Relaxed structures from a DFT study of the etch step (*Si)SiF3 + HF(g) → *SiH + SiF4(g) (HF breaking the last Si-Si back bond; once the site has reacted with 2 F2) on Si(111), with one F on each top Si atom

They can include metastable forms and reference structures, such as a clean host or a free molecule. Learned potentials proposed many of the starting structures, and made any amorphous part.

A slab (F14H10Si54), relaxed in r2SCAN+rVV10 with the first 27 atoms held:
78
Lattice="11.531 0 0 -5.7655 9.9861 0 0 0 25" pbc="T T F"
H 1.922 1.11 6
H 5.765 1.11 6
H 9.609 1.11 6
H 0 4.438 6
H 3.844 4.438 6
H 7.687 4.438 6
H -1.922 7.767 6
H 1.922 7.767 6
H 5.766 7.767 6
Si 1.922 1.11 7.495
Si 5.765 1.11 7.495
Si 9.609 1.11 7.495
Si 0 4.438 7.495
Si 3.844 4.438 7.495
Si 7.687 4.438 7.495
Si -1.922 7.767 7.495
Si 1.922 7.767 7.495
Si 5.766 7.767 7.495
Si 0 0 8.28
Si 3.844 0 8.28
Si 7.687 0 8.28
Si -1.922 3.329 8.28
Si 1.922 3.329 8.28
Si 5.766 3.329 8.28
Si -3.844 6.657 8.28
Si 0 6.657 8.28
Si 3.844 6.657 8.28
Si 0.024 0.002 10.633
Si 1.953 3.338 10.65
Si 9.613 3.3 10.602
Si -0.065 6.699 10.577
Si 3.838 6.659 10.634
Si 7.666 6.676 10.615
Si 1.931 9.964 10.633
Si 3.869 0.059 10.674
Si 5.766 3.327 10.654
Si -1.952 5.525 11.31
Si 1.837 5.603 11.3
Si 0.015 2.228 11.394
Si 7.695 2.2 11.396
Si 5.768 5.548 11.441
Si -3.806 8.891 11.425
Si 0.005 8.871 11.448
Si 3.87 8.872 11.416
Si 3.875 2.265 11.603
Si 1.677 5.442 13.613
Si -2.056 5.471 13.615
Si 7.695 2.108 13.736
Si 0.006 2.184 13.736
F 2.645 4.122 13.655
Si 5.909 5.659 13.806
Si 0.114 8.627 13.805
Si 3.917 8.801 13.77
Si -3.71 8.894 13.779
Si 3.979 2.037 14.07
Si 9.638 1.042 14.51
Si 7.669 4.316 14.53
Si -0.206 4.4 14.491
F 4.481 5.278 14.491
Si 2.089 7.541 14.545
Si -1.885 7.605 14.52
Si 5.922 7.852 14.543
Si 5.918 0.835 14.585
Si 1.902 1.076 14.573
F 1.571 1.092 16.147
F 9.636 1.074 16.111
Si 4.039 3.332 16.059
F 7.97 4.358 16.098
F -0.229 4.453 16.088
F -1.903 7.281 16.083
F 2.093 7.548 16.143
F 5.867 7.851 16.145
F 6.2 0.93 16.167
F 2.838 4.331 16.291
F 5.391 4.014 16.504
F -1.935 9.74 16.544
H 3.8 0.558 17.021
F 3.829 2.241 17.215

A slab (F14H10Si54), relaxed in r2SCAN+rVV10 with the first 27 atoms held:
78
Lattice="11.531 0 0 -5.7655 9.9861 0 0 0 25" pbc="T T F"
H 1.922 1.11 6
H 5.765 1.11 6
H 9.609 1.11 6
H 0 4.438 6
H 3.844 4.438 6
H 7.687 4.438 6
H -1.922 7.767 6
H 1.922 7.767 6
H 5.766 7.767 6
Si 1.922 1.11 7.495
Si 5.765 1.11 7.495
Si 9.609 1.11 7.495
Si 0 4.438 7.495
Si 3.844 4.438 7.495
Si 7.687 4.438 7.495
Si -1.922 7.767 7.495
Si 1.922 7.767 7.495
Si 5.766 7.767 7.495
Si 0 0 8.28
Si 3.844 0 8.28
Si 7.687 0 8.28
Si -1.922 3.329 8.28
Si 1.922 3.329 8.28
Si 5.766 3.329 8.28
Si -3.844 6.657 8.28
Si 0 6.657 8.28
Si 3.844 6.657 8.28
Si 0.013 0.015 10.627
Si 7.705 0.001 10.635
Si 9.603 3.303 10.63
Si -0.062 6.681 10.569
Si 3.838 6.658 10.628
Si 7.671 6.671 10.607
Si 3.867 0.064 10.657
Si 1.95 3.336 10.654
Si 5.78 3.321 10.665
Si -1.953 5.535 11.347
Si 1.842 5.601 11.305
Si 0.014 2.233 11.425
Si 5.771 5.551 11.425
Si -3.815 8.894 11.372
Si 0.01 8.867 11.372
Si 3.867 8.871 11.405
Si 7.694 2.203 11.488
Si 3.88 2.265 11.595
Si 1.662 5.426 13.619
F 2.58 4.073 13.664
Si -2.085 5.489 13.666
Si 0.124 8.592 13.689
Si -3.736 8.9 13.703
Si 0.005 2.186 13.782
Si 5.873 5.662 13.781
Si 3.911 8.796 13.753
Si 7.685 2.111 13.879
Si 3.985 2.03 14.051
F 4.414 5.296 14.398
Si -0.23 4.412 14.519
Si 2.081 7.534 14.518
Si -1.891 7.675 14.471
Si 5.919 7.853 14.521
Si 5.876 0.752 14.556
Si 9.655 1.014 14.556
Si 1.921 1.055 14.564
Si 7.623 4.363 14.59
F 1.717 0.918 16.149
F 9.751 0.932 16.15
Si 4.047 3.284 16.059
F -0.238 4.488 16.114
F 7.929 4.62 16.133
F 2.034 7.597 16.114
F -1.879 7.694 16.071
F 5.895 7.875 16.122
F 5.951 0.522 16.16
F 2.803 4.233 16.288
F 5.359 4.08 16.433
F 3.949 2.159 17.159
F 7.537 2.276 17.275
H 7.03 1.507 17.373

A slab (F14H10Si54), relaxed in r2SCAN+rVV10 with the first 27 atoms held:
78
Lattice="11.531 0 0 -5.7655 9.9861 0 0 0 25" pbc="T T F"
H 1.922 1.11 6
H 5.765 1.11 6
H 9.609 1.11 6
H 0 4.438 6
H 3.844 4.438 6
H 7.687 4.438 6
H -1.922 7.767 6
H 1.922 7.767 6
H 5.766 7.767 6
Si 1.922 1.11 7.495
Si 5.765 1.11 7.495
Si 9.609 1.11 7.495
Si 0 4.438 7.495
Si 3.844 4.438 7.495
Si 7.687 4.438 7.495
Si -1.922 7.767 7.495
Si 1.922 7.767 7.495
Si 5.766 7.767 7.495
Si 0 0 8.28
Si 3.844 0 8.28
Si 7.687 0 8.28
Si -1.922 3.329 8.28
Si 1.922 3.329 8.28
Si 5.766 3.329 8.28
Si -3.844 6.657 8.28
Si 0 6.657 8.28
Si 3.844 6.657 8.28
Si 7.685 0.011 10.629
Si 3.819 0.072 10.649
Si 9.608 3.309 10.621
Si -3.783 6.684 10.576
Si 0.013 6.665 10.605
Si 3.846 6.656 10.641
Si 5.746 9.97 10.631
Si 1.919 3.332 10.66
Si 5.742 3.341 10.656
Si 5.846 5.604 11.327
Si -0.029 8.894 11.338
Si -0.004 2.201 11.417
Si 7.677 2.23 11.422
Si -1.892 5.535 11.358
Si 1.908 5.558 11.45
Si -3.845 8.873 11.381
Si 3.823 8.863 11.442
Si 3.817 2.266 11.595
Si 6.022 5.418 13.648
F 5.121 4.053 13.666
Si -1.765 5.486 13.684
Si -3.964 8.601 13.701
Si -0.105 8.882 13.655
Si 0.009 2.097 13.767
Si 7.693 2.176 13.778
Si 1.802 5.639 13.826
Si 3.786 8.781 13.811
Si 3.721 1.998 14.044
F 3.254 5.211 14.394
Si 1.794 0.777 14.548
Si 5.788 1.021 14.543
Si 9.595 1.028 14.536
Si 7.917 4.397 14.533
Si -1.944 7.682 14.467
Si 1.749 7.848 14.518
Si 0.045 4.306 14.565
Si 5.638 7.528 14.564
F 1.608 0.723 16.141
F 6.019 0.851 16.122
F 9.601 1.06 16.138
Si 3.673 3.205 16.073
F -0.252 4.358 16.135
F 7.944 4.456 16.13
F -1.913 7.712 16.067
F 5.828 7.657 16.141
F 1.614 7.99 16.129
F 4.899 4.178 16.283
F 2.314 3.917 16.445
F 3.517 6.438 16.988
F 3.838 2.074 17.156
H 2.81 7.009 17.178

A slab (F14H10Si54), relaxed in r2SCAN+rVV10 with the first 27 atoms held:
78
Lattice="11.531 0 0 -5.7655 9.9861 0 0 0 25" pbc="T T F"
H 1.922 1.11 6
H 5.765 1.11 6
H 9.609 1.11 6
H 0 4.438 6
H 3.844 4.438 6
H 7.687 4.438 6
H -1.922 7.767 6
H 1.922 7.767 6
H 5.766 7.767 6
Si 1.922 1.11 7.495
Si 5.765 1.11 7.495
Si 9.609 1.11 7.495
Si 0 4.438 7.495
Si 3.844 4.438 7.495
Si 7.687 4.438 7.495
Si -1.922 7.767 7.495
Si 1.922 7.767 7.495
Si 5.766 7.767 7.495
Si 0 0 8.28
Si 3.844 0 8.28
Si 7.687 0 8.28
Si -1.922 3.329 8.28
Si 1.922 3.329 8.28
Si 5.766 3.329 8.28
Si -3.844 6.657 8.28
Si 0 6.657 8.28
Si 3.844 6.657 8.28
Si 0.013 0.015 10.627
Si 9.606 3.305 10.629
Si -0.062 6.682 10.569
Si 3.838 6.658 10.629
Si 7.67 6.669 10.608
Si 1.941 9.985 10.634
Si 3.867 0.063 10.657
Si 1.95 3.336 10.654
Si 5.778 3.322 10.664
Si -1.952 5.536 11.348
Si 1.842 5.601 11.305
Si 0.014 2.233 11.426
Si 5.77 5.55 11.43
Si -3.815 8.893 11.37
Si 0.011 8.868 11.375
Si 3.868 8.87 11.407
Si 7.695 2.204 11.477
Si 3.879 2.264 11.595
Si 1.665 5.428 13.62
F 2.591 4.079 13.663
Si -2.08 5.49 13.668
Si 0.127 8.594 13.694
Si -3.735 8.897 13.7
Si 0.005 2.185 13.783
Si 5.877 5.659 13.788
Si 3.914 8.795 13.756
Si 7.687 2.111 13.862
Si 3.983 2.027 14.051
F 4.426 5.291 14.42
Si -0.225 4.411 14.52
Si 2.084 7.534 14.521
Si -1.889 7.677 14.473
Si 5.923 7.851 14.522
Si 5.881 0.759 14.553
Si 1.92 1.05 14.563
Si 9.651 1.016 14.552
Si 7.63 4.357 14.587
F 1.709 0.907 16.146
F 9.731 0.944 16.147
Si 4.046 3.271 16.063
F -0.232 4.487 16.115
F 7.936 4.587 16.133
F 2.038 7.595 16.117
F -1.88 7.699 16.072
F 5.903 7.875 16.123
F 5.976 0.556 16.158
F 2.817 4.239 16.293
F 5.375 4.039 16.437
F 3.926 2.142 17.156
H 7.044 1.491 17.449
F 7.555 2.262 17.417

A slab (F10H10Si53), relaxed in r2SCAN+rVV10 with the first 27 atoms held:
73
Lattice="11.531 0 0 -5.7655 9.9861 0 0 0 25" pbc="T T F"
H 1.922 1.11 6
H 5.765 1.11 6
H 9.609 1.11 6
H 0 4.438 6
H 3.844 4.438 6
H 7.687 4.438 6
H -1.922 7.767 6
H 1.922 7.767 6
H 5.766 7.767 6
Si 1.922 1.11 7.495
Si 5.765 1.11 7.495
Si 9.609 1.11 7.495
Si 0 4.438 7.495
Si 3.844 4.438 7.495
Si 7.687 4.438 7.495
Si -1.922 7.767 7.495
Si 1.922 7.767 7.495
Si 5.766 7.767 7.495
Si 0 0 8.28
Si 3.844 0 8.28
Si 7.687 0 8.28
Si -1.922 3.329 8.28
Si 1.922 3.329 8.28
Si 5.766 3.329 8.28
Si -3.844 6.657 8.28
Si 0 6.657 8.28
Si 3.844 6.657 8.28
Si 11.523 0.011 10.628
Si 1.927 3.318 10.641
Si 5.773 3.335 10.626
Si 9.593 3.327 10.624
Si 0.027 6.617 10.648
Si -3.834 6.699 10.602
Si -1.899 9.978 10.612
Si 1.927 9.974 10.63
Si 3.828 6.643 10.65
Si -0.014 2.23 11.413
Si 3.864 2.2 11.395
Si 7.679 2.208 11.416
Si -1.949 5.554 11.379
Si 5.8 5.574 11.371
Si 0.013 8.843 11.399
Si -3.834 8.918 11.403
Si 3.849 8.868 11.424
Si 1.936 5.503 11.537
Si 3.954 2.164 13.734
Si -2.222 5.602 13.703
Si 5.812 5.798 13.702
Si 0.033 8.757 13.744
Si -3.772 9.097 13.749
Si 7.637 2.188 13.772
Si -0.063 2.29 13.764
Si 3.851 8.881 13.783
Si 1.642 5.504 13.939
H 4.318 3.518 14.179
F 4.269 5.576 14.157
Si 5.783 0.96 14.509
Si 9.586 1.119 14.528
Si 1.939 1.324 14.537
Si 7.465 4.404 14.54
Si -0.372 4.5 14.512
Si -1.973 7.797 14.499
Si 5.895 7.98 14.518
Si 1.962 7.723 14.59
F 2.363 4.433 14.926
F 5.774 0.975 16.113
F 9.595 1.118 16.131
F 1.924 1.273 16.136
F -0.424 4.449 16.114
F 7.554 4.415 16.138
F -1.959 7.761 16.1
F 5.885 7.914 16.12
F 1.943 7.859 16.186
